Relaxed surfaces of HfZrN (Pmn21)

Miller indices refer to the conventional cell with roughly a = 3.3 Å, b = 5.5 Å, c = 5.2 Å. A slab's termination, or an adsorbate's site, needn't be the most stable one. Unless it was free, the lattice is the bulk crystal's, which may come from another functional.

A (012) slab (6 Hf, 6 N and 6 Zr atoms), relaxed in r2SCAN with the first 6 atoms held:
18
Lattice="3.2635 0 0 0 12.1777 0 0 0 21.5354" pbc="T T F"
N 1.632 7.299 9.873
Zr 1.632 9.52 10.399
Zr 0 2.769 10.717
N 0 10.976 11.029
Hf 0 6.929 11.344
Hf 1.632 0.177 11.662
N 1.632 0.219 7.812
Zr 1.632 2.231 8.178
Zr 0 7.794 8.476
N 0 3.728 8.552
Hf 0 11.647 8.763
Hf 1.632 5.11 9.175
N 1.632 2.378 12.317
Zr 1.632 4.666 12.97
Zr 0 10.332 13.186
N 0 6.214 13.526
Hf 0 1.934 13.586
Hf 1.632 7.637 13.776

A (012) slab (6 Hf, 6 N and 6 Zr atoms), relaxed in r2SCAN with the first 9 atoms held:
18
Lattice="3.2635 0 0 0 12.1777 0 0 0 21.5354" pbc="T T F"
N 1.632 0.219 6.562
Zr 1.632 2.231 6.928
Zr 0 7.794 7.226
N 0 3.728 7.302
Hf 0 11.647 7.513
Hf 1.632 5.11 7.925
N 1.632 7.299 8.623
Zr 1.632 9.52 9.149
Zr 0 2.769 9.467
N 0 10.963 9.644
Hf 0 6.8 10.005
Hf 1.632 0.234 10.231
N 1.632 2.36 11.041
Zr 1.632 4.635 11.723
Zr 0 10.426 11.834
N 0 6.236 12.23
Hf 0 1.869 12.298
Hf 1.632 7.66 12.411

A (012) slab (6 Hf, 6 N and 6 Zr atoms), relaxed in r2SCAN with the first 9 atoms held:
18
Lattice="3.2635 0 0 0 12.1777 0 0 0 21.5354" pbc="T T F"
Hf 1.632 7.637 6.509
Hf 0 1.934 6.699
N 0 6.214 6.76
Zr 0 10.332 7.1
Zr 1.632 4.666 7.315
N 1.632 2.378 7.968
Hf 1.632 0.177 8.623
Hf 0 6.929 8.941
N 0 10.976 9.257
Zr 0 2.984 9.449
Zr 1.632 9.42 9.557
N 1.632 7.314 10.439
Hf 1.632 5.139 11.146
Hf 0 11.385 11.458
N 0 3.677 11.685
Zr 0 7.901 11.75
Zr 1.632 2.154 11.919
N 1.632 0.122 12.246

A (012) slab with H added as an adsorbate (1 H, 12 Hf, 12 N and 12 Zr atoms), relaxed in r2SCAN with the first 18 atoms held:
37
Lattice="6.5271 0 0 0 12.1777 0 0 0 21.5354" pbc="T T F"
N 1.632 0.219 6.562
N 4.895 0.219 6.562
Zr 1.632 2.231 6.928
Zr 4.895 2.231 6.928
Zr 0 7.794 7.226
Zr 3.264 7.794 7.226
N 0 3.728 7.302
N 3.264 3.728 7.302
Hf 0 11.647 7.513
Hf 3.264 11.647 7.513
Hf 1.632 5.11 7.925
Hf 4.895 5.11 7.925
N 1.632 7.299 8.623
N 4.895 7.299 8.623
Zr 1.632 9.52 9.149
Zr 4.895 9.52 9.149
Zr 0 2.769 9.467
Zr 3.264 2.769 9.467
N 3.264 10.961 9.648
N 0 10.965 9.661
Hf 0 6.798 10.006
Hf 3.264 6.8 10.002
Hf 1.629 0.239 10.225
Hf 4.898 0.239 10.225
N 1.632 2.363 11.047
N 4.895 2.363 11.047
Zr 1.63 4.642 11.722
Zr 4.897 4.642 11.722
Zr 0 10.379 11.829
Zr 3.264 10.414 11.821
N 0 6.216 12.22
N 3.264 6.235 12.216
Hf 0 1.845 12.292
Hf 3.264 1.858 12.293
Hf 1.63 7.664 12.416
Hf 4.897 7.664 12.416
H 0 8.749 13.171

A (012) slab with H added as an adsorbate (1 H, 12 Hf, 12 N and 12 Zr atoms), relaxed in r2SCAN with the first 18 atoms held:
37
Lattice="6.5271 0 0 0 12.1777 0 0 0 21.5354" pbc="T T F"
N 1.632 0.219 6.562
N 4.895 0.219 6.562
Zr 1.632 2.231 6.928
Zr 4.895 2.231 6.928
Zr 0 7.794 7.226
Zr 3.264 7.794 7.226
N 0 3.728 7.302
N 3.264 3.728 7.302
Hf 0 11.647 7.513
Hf 3.264 11.647 7.513
Hf 1.632 5.11 7.925
Hf 4.895 5.11 7.925
N 1.632 7.299 8.623
N 4.895 7.299 8.623
Zr 1.632 9.52 9.149
Zr 4.895 9.52 9.149
Zr 0 2.769 9.467
Zr 3.264 2.769 9.467
N 0.005 10.957 9.653
N 3.259 10.957 9.653
Hf 0 6.802 10.009
Hf 3.264 6.802 10.009
Hf 1.632 0.248 10.204
Hf 4.895 0.231 10.219
N 4.895 2.349 11.038
N 1.632 2.352 11.041
Zr 1.632 4.613 11.722
Zr 4.895 4.628 11.728
Zr 3.289 10.397 11.832
Zr 6.502 10.397 11.832
N 3.273 6.222 12.237
N 6.518 6.222 12.237
Hf 3.267 1.848 12.289
Hf 6.524 1.848 12.289
Hf 1.632 7.622 12.428
Hf 4.895 7.672 12.407
H 4.895 9.632 13.008
